Relaxed crystal structures

TiO2 (I41/amd), relaxed in PBE:
{"group": "I4_1/amd", "origin": 2, "cell": {"a": 3.799, "c": 9.701}, "sites": [["Ti", "4a", 0, 0.75, 0.125], ["O", "8e", 0, 0.25, 0.0815]]}

TiO2 (C2/m), relaxed in PBE:
{"group": "C2/m", "cell": {"a": 12.269, "b": 3.755, "c": 6.626, "beta": 107}, "sites": [["Ti", "4i", 0.1938, 0, 0.281], ["Ti", "4i", 0.1007, 0, 0.7102], ["O", "4i", 0.1325, 0, 0.0033], ["O", "4i", 0.2644, 0, 0.6548], ["O", "4i", 0.058, 0, 0.3698], ["O", "4i", 0.3613, 0, 0.2931]]}

TiO2 (Pbcn), relaxed in PBE:
{"group": "Pbcn", "cell": {"a": 4.579, "b": 5.574, "c": 4.923}, "sites": [["Ti", "4c", 0, 0.1775, 0.25], ["O", "8d", 0.2712, 0.3805, 0.419]]}

TiO2 (Pmmn), relaxed in PBE:
{"group": "Pmmn", "origin": 1, "cell": {"a": 3.744, "b": 3.025, "c": 6.847}, "sites": [["Ti", "2a", 0, 0, 0.1629], ["O", "2b", 0, 0.5, 0.3128], ["O", "2b", 0, 0.5, 0.9255]]}

TiO2 (Pnma), relaxed in PBE:
{"group": "Pbnm", "cell": {"a": 4.97, "b": 9.529, "c": 2.976}, "sites": [["Ti", "4c", 0.0791, 0.1379, 0.25], ["O", "4c", 0.1359, 0.7671, 0.25], ["O", "4c", 0.7972, 0.9691, 0.25]]}

TiO2 (I4/m), relaxed in PBE:
{"group": "I4/m", "cell": {"a": 8.81, "c": 3.765}, "sites": [["Ti", "8h", 0.2897, 0.0114, 0], ["O", "8h", 0.8476, 0.4928, 0], ["O", "8h", 0.1561, 0.1615, 0]]}

TiO2 (C2/m), relaxed in PBE:
{"group": "C2/m", "cell": {"a": 16.778, "b": 3.749, "c": 9.502, "beta": 129.43}, "sites": [["Ti", "4i", 0.2169, 0, 0.1875], ["Ti", "4i", 0.155, 0, 0.4293], ["Ti", "4i", 0.1027, 0, 0.7126], ["O", "4i", 0.1475, 0, 0.9471], ["O", "4i", 0.3659, 0, 0.2769], ["O", "4i", 0.0407, 0, 0.4222], ["O", "4i", 0.24, 0, 0.7419], ["O", "4i", 0.1103, 0, 0.2025], ["O", "4i", 0.3039, 0, 0.503]]}

TiO2 (I4/m), relaxed in PBE:
{"group": "I4/m", "cell": {"a": 10.299, "c": 2.976}, "sites": [["Ti", "8h", 0.361, 0.1764, 0], ["O", "8h", 0.1555, 0.2096, 0], ["O", "8h", 0.542, 0.1633, 0]]}
